Relaxed structures: amorphous Ta58Bi19Ti16Hf7 oxide

A learned potential made each cell by melting and quenching, and DFT then relaxed it at 0 K.

A cell of the glass, with its volume free (Bi6Hf2O68Ta18Ti5), relaxed in r2SCAN+rVV10:
99
Lattice="11.1612 0 0 0 11.1612 0 0 0 11.1612" pbc="T T T"
Ta 0.703 2.599 0.055
O 7.158 4.89 0.067
O 7 9.739 0.124
O 9.792 9.93 0.105
O 3.632 8.579 0.293
O 10.579 3.916 0.457
Bi 6.268 1.162 0.552
O 5.724 7.239 0.595
Ta 8.697 4.196 0.803
Ta 3.622 6.773 1.138
O 1.766 6.617 1.365
Ta 5.713 9.066 1.406
O 4.856 10.728 1.388
O 9.697 0.931 1.64
O 5.462 2.86 1.569
O 9.28 5.873 1.558
Ta 11.008 7.074 1.552
O 0.64 8.877 1.737
O 1.384 2.468 1.765
Ta 10.301 10.228 2.002
O 9.54 8.276 2.174
O 8.279 3.371 2.419
O 3.888 5.405 2.523
O 7.241 0.729 2.623
O 4.497 7.908 2.646
O 0.684 11.15 2.761
O 6.856 9.148 2.921
Ti 8.814 1.7 3.022
Ta 4.974 3.847 2.989
Bi 2.295 9.786 3.134
O 10.904 6.253 3.393
O 9.282 10.317 3.6
Hf 1.337 2.003 3.698
O 6.06 5.374 3.745
Bi 8.698 6.75 3.657
O 2.947 0.609 3.81
O 3.56 2.872 3.826
O 10.399 2.002 4.013
Ta 7.395 10.563 4.205
O 5.998 2.8 4.29
O 1.252 3.869 4.289
Ta 4.462 6.69 4.35
O 2.663 7.032 4.384
O 5.574 11.148 4.571
O 0.931 9.261 4.724
O 8.286 1.045 4.929
Ta 4.436 1.392 4.902
Bi 0.965 5.674 5.13
O 9.73 7.644 5.406
O 5.275 7.917 5.511
O 8.007 5.028 5.607
O 4.392 5.223 5.578
Ti 10.085 1.146 5.721
O 0.899 1.187 5.68
O 7.371 9.471 5.735
Hf 6.142 4.255 5.786
Ta 10.886 8.946 6.039
O 3.405 0.486 6.26
O 10.056 10.584 6.39
O 5.008 2.484 6.456
O 10.441 4.702 6.524
Ta 6.391 8.386 7.085
O 9.773 2.14 7.17
Ti 8.82 5.422 7.247
Ta 2.061 1.284 7.331
O 0.862 8.208 7.343
O 1.466 3.099 7.373
O 7.338 6.875 7.366
O 6.293 4.324 7.787
Ti 11.073 3.788 8.012
O 9.894 6.675 8.065
O 1.034 0.023 8.271
O 4.984 8.1 8.343
O 6.976 1.836 8.393
O 7.21 9.606 8.407
O 3.495 1.689 8.509
Ta 5.117 2.845 8.469
O 3.825 4.395 8.457
O 8.984 4.119 8.556
O 0.746 5.289 8.831
O 10.022 8.994 8.916
Ta 8.719 2.097 8.954
Ta 0.223 7.314 9.035
O 9.261 0.255 9.273
O 2.296 7.041 9.267
O 10.821 2.502 9.431
Bi 3.2 8.978 9.389
Ti 2.629 5.072 9.513
Ta 11.06 10.628 9.745
Bi 6.201 6.2 9.89
Ta 8.306 9.245 9.884
O 1.012 9.09 9.979
O 7.983 7.482 10.097
O 5.293 2.569 10.252
O 2.081 3.556 10.445
O 8.368 2.552 10.783
O 3.895 5.628 10.834
O 10.814 6.945 10.834
O 0.697 0.622 10.994

A cell of the glass, with its volume free (Bi6Hf2O68Ta18Ti5), relaxed in r2SCAN+rVV10:
99
Lattice="10.8525 0 0 0 10.8525 0 0 0 10.8525" pbc="T T T"
O 4.369 0.808 0.02
O 1.843 3.882 0.013
Bi 7.167 4.857 0.129
Ta 4.455 2.774 0.241
Ta 9.982 7.198 0.176
O 9.353 9.19 0.2
O 6.393 2.633 0.251
O 9.928 5.274 0.256
O 6.973 10.569 0.282
O 2.335 9.769 0.371
O 4.878 4.682 0.564
Ta 10.842 3.601 0.747
O 6.282 6.933 0.751
Ti 4.375 6.437 1.103
Ta 7.877 1.373 1.172
Ta 5.261 10.322 1.237
O 9.001 2.964 1.345
O 0.607 1.784 1.441
Ti 1.787 8.422 1.635
O 8.603 7.372 1.721
O 2.672 6.63 1.756
O 3.547 2.622 1.882
O 0.041 7.755 1.926
O 4.93 8.519 2.04
O 6.154 0.954 2.23
O 0.355 10.098 2.169
O 8.949 0.292 2.301
O 0.684 4.423 2.343
O 7.47 5.093 2.346
Ta 9.35 9.173 2.407
O 3.861 10.756 2.502
Ta 6.738 7.411 2.616
O 7.323 9.226 2.641
O 5.19 6.022 2.965
Ti 0.604 0.881 3.111
Bi 2.667 4.615 3.238
O 2.441 8.787 3.215
O 5.546 3.2 3.433
Hf 4.306 1.587 3.61
Ta 6.507 4.644 3.929
Ti 4.117 9.289 3.911
O 2.098 1.431 4.004
O 10.421 2.119 4.007
Bi 9.889 4.265 4.152
O 7.82 6.744 4.199
O 9.538 8.886 4.247
O 5.564 8.069 4.364
O 4.912 10.84 4.73
O 1.387 3.916 4.902
O 0.313 0.046 5.041
O 7.819 3.756 5.023
O 2.947 5.981 5.204
O 3.889 2.628 5.312
O 10.488 6.139 5.426
O 5.752 5.5 5.489
O 3.525 8.623 5.531
Ti 4.454 7.087 5.575
Ta 8.93 7.375 5.649
O 8.218 0.396 5.661
Ta 0.753 1.989 5.75
O 10.337 3.426 6.212
Hf 1.335 5.509 6.326
Ta 9.768 10.27 6.262
O 8.132 8.915 6.418
Bi 6.258 10.449 6.529
O 6.028 1.826 6.635
O 10.54 8.447 6.565
O 8.029 6.215 6.809
Bi 8.271 2.401 6.989
O 10.446 1.08 7.085
O 2.131 2.161 7.132
Ta 4.274 2.422 7.117
O 5.192 7.077 7.287
O 4.817 4.182 7.44
Ta 6.408 5.33 7.447
O 1.542 7.043 7.617
O 1.505 4.474 7.997
O 4.186 0.65 8.071
O 3.962 8.958 8.23
O 7.496 0.438 8.274
O 7.391 3.969 8.277
O 9.786 9.855 8.416
Ta 0.426 8.228 8.46
O 1.584 9.701 8.718
Ta 1.687 3.019 9.143
O 6.948 8.728 9.119
O 6.257 6.093 9.192
O 9.654 7.264 9.151
Ta 5.205 7.841 9.166
O 3.737 2.98 9.322
Ta 3.345 10.383 9.4
Ta 8.18 10.114 9.541
O 2.035 1.127 9.646
O 10.742 2.782 9.783
O 3.938 6.957 10.266
O 0.873 7.728 10.415
O 4.802 9.38 10.41
O 8.887 0.944 10.456
Bi 0.414 0.13 10.741

A cell of the glass, with its volume free (Bi6Hf2O68Ta18Ti5), relaxed in r2SCAN+rVV10:
99
Lattice="10.8792 0 0 0 10.8792 0 0 0 10.8792" pbc="T T T"
O 1.699 6.399 0.017
Ti 3.065 1.246 0.061
O 8.408 2.828 0.126
O 7.29 5.076 0.121
Hf 5.079 9.281 0.364
O 10.633 1.594 0.55
Ti 2.36 4.517 0.494
O 9.051 7.126 0.468
O 3.529 3.067 0.59
O 6.595 8.112 0.957
O 0.719 4.068 1.107
O 3.111 9.334 1.206
Ta 2.676 7.429 1.403
Ta 10.154 10.867 1.403
O 6.177 2.727 1.576
Ta 7.695 3.935 1.629
O 3.217 5.53 1.844
O 3.11 1.249 2.003
Ta 8.181 7.703 2.015
O 8.734 9.623 1.991
O 1.063 7.827 2.17
O 0.796 10.432 2.196
O 9.386 3.572 2.431
O 7.551 5.771 2.494
O 5.229 9.713 2.473
Ti 4.506 2.618 2.665
O 9.339 1.043 3.092
O 9.676 7.306 3.223
O 3.578 7.579 3.217
Bi 2.817 10.374 3.186
O 5.089 4.296 3.432
O 7.176 8.304 3.74
O 7.489 3.508 3.824
Ti 5.314 8.453 3.786
O 5.065 1.533 3.883
O 2.919 3.465 3.871
Bi 7.735 10.567 3.944
Ta 3.646 5.584 3.983
Ta 0.495 7.37 4.024
O 1.68 5.906 4.089
O 5.468 6.539 4.106
Ta 9.275 2.656 4.247
Ta 6.921 5.295 4.364
O 1.393 0.815 4.524
O 0.154 3.397 4.471
O 1.21 9.003 4.683
O 9.341 9.692 5.029
Ta 1.797 2.566 5.059
O 8.336 6.079 5.165
O 4.941 9.381 5.295
O 7.778 1.465 5.43
O 10.178 1.355 5.828
O 3.817 5.655 5.802
O 10.681 6.943 5.786
Hf 0.195 10.381 5.802
O 3.245 1.607 6.114
Bi 5.715 2.16 6.09
O 9.009 3.541 6.105
O 6.312 4.661 6.089
Bi 8.671 7.849 6.444
O 6.158 7.47 6.649
O 1.675 3.468 6.778
Bi 10.6 5.062 6.879
O 7.114 9.847 7.157
Ta 8.984 1.96 7.322
Ta 5.387 5.794 7.348
Ta 5.178 9.149 7.261
O 5.086 0.397 7.356
O 10.645 9.159 7.401
O 1.223 0.32 7.504
Ti 3.198 0.603 7.639
O 3.347 9.623 7.61
O 4.515 4.011 7.724
O 7.203 2.147 7.981
O 9.123 6.173 7.986
O 4.131 7.248 7.996
O 1.735 5.682 8.06
O 9.216 0.21 8.284
Ta 2.742 3.825 8.371
O 10.016 2.812 8.626
O 6.6 5.843 8.745
O 3.316 2.009 8.941
Ta 7.729 9.949 8.965
Ta 0.501 10.023 8.989
Ta 2.642 6.928 9.206
O 8.267 8.21 9.194
O 1.49 8.437 9.241
O 5.771 9.287 9.204
O 1.374 3.466 9.745
O 3.433 5.085 9.741
Ta 8.299 6.221 9.79
O 1.843 0.173 10.028
O 9.742 4.998 10.116
Bi 6.402 2.128 10.152
O 7.305 0.202 10.451
O 10.208 9.982 10.517
Ta 10.463 3.324 10.6
O 3.934 7.635 10.642
O 4.637 0.421 10.764

A cell of the glass, with its volume free (Bi6Hf2O68Ta18Ti5), relaxed in r2SCAN+rVV10:
99
Lattice="11.131 0 0 0 11.131 0 0 0 11.131" pbc="T T T"
O 0.747 5.611 0.023
O 4.67 9.049 0.018
Ti 5.357 5.394 0.148
O 8.863 10.425 0.189
O 0.898 0.771 0.574
O 5.696 3.644 0.617
O 7.109 5.903 0.622
Ta 1.846 4.161 0.788
O 2.154 8.021 0.858
O 4.778 0.769 1.051
O 9.038 7.906 1.19
O 3.045 2.65 1.376
O 4.539 6.435 1.384
Bi 0.222 7.161 1.493
Ti 3.681 8.417 1.483
Bi 6.764 10.316 1.492
Ta 2.548 0.741 1.575
O 0.432 3.353 1.761
O 9.697 5.41 1.973
Hf 5.219 2.502 2.12
Ta 7.995 6.482 2.147
O 2.319 5.377 2.224
O 3.269 10.158 2.226
O 6.887 1.272 2.536
O 6.698 7.797 2.736
Ti 10.274 3.91 2.876
O 1.286 0.536 3.023
O 4.714 4.133 3.205
O 8.322 10.226 3.207
O 9.255 2.438 3.308
O 7.385 5.083 3.347
Ta 3.875 5.799 3.337
O 3.813 1.452 3.378
O 3.948 7.821 3.364
O 5.643 10.004 3.472
O 9.131 7.332 3.771
Ta 8.291 0.975 3.932
O 11.071 9.275 3.887
O 11.127 4.429 4.332
Hf 3.974 10.787 4.264
Ta 5.738 8.28 4.433
Ta 9.329 9.015 4.45
Ta 0.644 11.065 4.735
O 2.885 5.512 4.848
O 5.537 6.351 4.75
O 9.791 0.13 4.887
O 2.283 10.046 4.951
Ta 7.065 4.938 5.223
O 7.247 1.252 5.376
O 1.114 1.663 5.379
Bi 2.924 2.755 5.384
O 7.376 8.616 5.379
O 8.777 4.225 5.495
O 5.913 3.576 5.596
O 4.642 9.241 5.696
O 4.021 0.831 6.001
Ta 10.642 4.229 6.256
O 9.618 8.718 6.413
O 1.428 4.1 6.555
O 0.515 10.364 6.615
O 7.45 6.208 6.655
Bi 2.496 6.083 6.95
Bi 6.258 2.011 7.168
O 10.526 5.783 7.217
Ta 8.05 7.843 7.227
Bi 3.173 10.117 7.286
O 10.067 3.007 7.56
O 3.785 4.429 7.603
O 7.36 3.693 8.033
O 6.55 8.61 7.973
Ti 11.037 9.434 7.988
O 7.878 0.779 8.088
O 0.643 7.77 8.114
O 3.755 8.138 8.281
O 2.25 1.841 8.368
O 1.57 5.27 8.83
O 8.999 7.416 8.84
O 4.819 10.542 8.831
Ti 8.888 3.531 8.904
Ta 2.927 3.566 9.046
O 9.46 9.901 8.995
O 1.168 10.324 9.09
Ta 11.081 6.245 9.251
O 10.466 1.122 9.431
O 4.565 2.407 9.408
Ta 5.246 8.319 9.421
O 9.713 5.011 9.63
O 5.341 6.488 9.742
Ta 8.589 0.594 9.765
Ta 1.13 0.979 9.801
Ta 4.818 0.729 10.193
O 8.512 2.414 10.303
O 1.41 3.042 10.315
O 7.087 8.576 10.441
O 6.692 0.445 10.542
Ta 8.927 8.638 10.516
O 10.788 7.748 10.56
O 2.973 0.377 10.676
O 3.443 4.565 10.658

A cell of the glass, with its volume free (Bi6Hf3O70Ta18Ti5), relaxed in r2SCAN+rVV10:
102
Lattice="11.2184 0 0 0 11.2184 0 0 0 11.2184" pbc="T T T"
Bi 8.681 7.336 0.029
Ta 5.477 6.271 0.137
Ta 1.3 0.137 0.361
O 0.595 5.379 0.438
O 6.623 7.732 0.486
O 0.262 1.638 0.74
O 7.045 2.598 0.683
Bi 3.991 2.548 0.763
O 3.945 7.139 0.778
O 9.671 3.839 0.864
O 1.904 9.49 0.91
O 5.408 0.139 0.984
O 8.892 0.162 1.047
O 2.85 0.779 1.221
Ti 7.047 0.859 1.173
O 11.039 7.796 1.498
Bi 3.955 9.192 1.591
O 5.528 5.165 1.709
O 0.019 10.696 2.218
Bi 10.695 5.391 2.263
Ta 0.764 8.915 2.65
O 0.676 3.642 2.72
O 2.331 7.704 2.718
Ta 9.503 0.175 2.912
O 7.558 0.701 3.012
O 8.87 9.464 2.973
O 7.757 4.635 3.276
O 5.462 2.914 3.428
Ti 5.78 4.637 3.393
O 9.987 1.866 3.535
O 2.355 10.079 3.489
O 3.929 5.183 3.846
O 0.962 6.02 3.967
Ti 0.27 2.774 4.19
Ta 2.919 6.637 4.222
O 11.063 8.574 4.27
O 1.413 1.356 4.409
O 8.865 6.904 4.484
O 4.344 7.87 4.47
Ta 9.115 8.768 4.691
O 7.053 8.954 4.795
O 9.809 10.8 4.834
Bi 6.364 1.458 4.87
O 10.196 4.461 4.852
Ta 8.386 5.091 4.955
O 6.372 5.971 4.982
Ta 2.564 11.181 4.952
O 4.306 0.473 5.063
O 7.267 3.493 5.524
O 1.306 3.749 5.586
Ta 5.937 7.727 5.632
Ta 0.571 5.579 5.824
O 2.293 6.398 6.056
O 2.245 9.894 6.296
O 8.082 1.046 6.387
O 10.769 1.744 6.527
O 10.482 6.747 6.589
O 9.041 9.32 6.628
Ta 9.65 0.2 6.688
O 4.65 8.236 7.026
O 5.591 2.296 7.091
O 8.338 5.09 7.067
O 7.134 7.708 7.111
O 2.304 1.069 7.176
Hf 1.037 2.766 7.44
Ta 6.747 3.888 7.384
O 5.298 5.066 7.522
O 0.178 4.698 7.606
O 0.06 10.59 7.791
Hf 4.076 1.56 8.118
Ta 1.852 10.437 8.125
O 3.101 3.407 8.153
Ta 9.951 5.905 8.335
Ta 7.99 8.913 8.344
O 4.218 10.774 8.396
O 8.76 10.856 8.441
Ti 4.403 8.651 8.737
O 2.491 8.771 8.834
Ta 3.863 5.059 8.889
O 6.282 9.498 8.878
O 7.29 3.358 9.046
O 8.434 7.078 9.044
O 0.456 2.569 9.229
O 2.276 5.884 9.201
O 10.944 7.058 9.416
O 4.814 6.898 9.457
O 9.688 4.554 9.629
O 2.018 0.244 9.805
O 4.661 1.544 10.032
O 9.249 1.911 10.216
O 8.634 9.224 10.238
Ti 5.396 10.966 10.223
Ta 9.23 0.036 10.308
O 4.712 4.542 10.444
O 7.164 0.199 10.522
O 10.919 10.556 10.611
Bi 1.419 7.178 10.743
O 4.439 9.484 10.671
Ta 8.278 3.628 10.799
Hf 0.345 3.364 11.002
O 7.375 5.332 10.979
O 2.318 3.355 11.113

A cell of the glass, with its volume free (Bi6Hf2O68Ta18Ti5), relaxed in r2SCAN+rVV10:
99
Lattice="11.208 0 0 0 11.208 0 0 0 11.208" pbc="T T T"
O 9.55 8.38 0.203
O 1.147 0.551 0.506
O 2.295 2.881 0.569
O 8.761 10.935 0.631
Bi 7.512 1.833 0.665
Ta 7.958 7.345 0.826
Ta 1.818 9.864 1.171
O 3.728 5.986 1.519
O 2.262 8.203 1.786
O 5.248 10.091 1.774
Bi 10.482 4.631 1.873
O 0.038 9.795 1.92
Ta 1.856 1.722 1.955
O 9.078 6.27 2.074
O 6.551 6.981 2.18
Ta 9.437 10.074 2.191
O 8.615 3.064 2.327
O 2.663 11.146 2.37
O 6.409 1.663 2.502
O 5.976 4.396 2.535
O 1.114 5.411 2.502
O 8.227 8.639 2.515
O 0.198 2.159 2.645
Ti 5.096 5.955 2.692
O 9.238 0.54 3.022
Hf 2.269 6.793 3.265
O 3.058 2.363 3.363
Bi 4.965 0.2 3.454
Ta 7.152 3.303 3.624
O 4.162 7.628 3.639
Hf 7.877 6.941 3.894
O 0.949 8.036 4.046
Ta 9.96 1.932 4.081
O 3.758 5.178 4.054
O 10.49 3.928 4.169
O 9.784 9.616 4.21
O 8.107 4.892 4.296
O 6.662 10.542 4.46
Ti 3.892 3.437 4.573
O 6.036 6.276 4.613
O 9.813 6.762 4.599
O 5.574 2.849 4.734
O 8.296 2.324 4.889
Ta 10.765 8.45 5.163
O 10.781 1.017 5.423
O 2.584 6.804 5.534
Ta 4.547 7.07 5.452
O 3.449 10.657 5.543
O 7.694 8.161 5.572
Ta 9.861 5.013 5.671
O 5.276 8.657 6.192
Ta 7.115 9.966 6.157
O 3.371 3.417 6.321
O 0.53 9.794 6.295
O 0.212 5.908 6.407
O 8.722 10.924 6.622
O 8.389 5.698 6.703
O 10.024 3.578 6.936
O 9.888 8.108 6.875
O 4.63 6.004 7.108
Ta 4.058 10.059 7.096
O 5.744 10.965 7.139
Ta 10.581 11.004 7.113
Ti 1.705 6.653 7.216
Ta 8.31 7.368 7.623
O 3.26 8.149 7.65
Ta 4.05 4.15 7.933
O 11.201 1.351 8.023
O 7.445 9.037 7.964
O 5.898 3.777 8.066
O 2.388 5.376 8.229
O 2.754 10.569 8.439
O 6.614 6.638 8.649
O 0.988 7.808 8.571
Ta 9.86 2.81 8.697
Ti 4.779 7.148 8.773
O 10.31 10.05 8.784
O 9.4 7.055 9.148
O 8.768 1.381 9.236
O 3.305 3.031 9.188
O 8.512 4.084 9.216
O 4.89 9.011 9.252
Ti 2.564 8.947 9.416
Ta 6.731 4.657 9.627
O 4.697 5.38 9.678
Bi 8.355 10.477 9.679
Bi 1.661 1.705 9.832
O 11.201 3.168 9.944
O 3.308 7.353 10.132
Ta 10.911 7.78 10.091
O 1.03 9.18 10.624
O 6.116 0.233 10.663
O 6.293 3.414 10.888
Bi 2.674 5.385 10.94
O 0.383 6.339 10.948
O 7.493 5.9 10.992
O 3.319 9.992 11.018
O 6.788 8.646 11.145
Ta 5.309 9.877 11.143
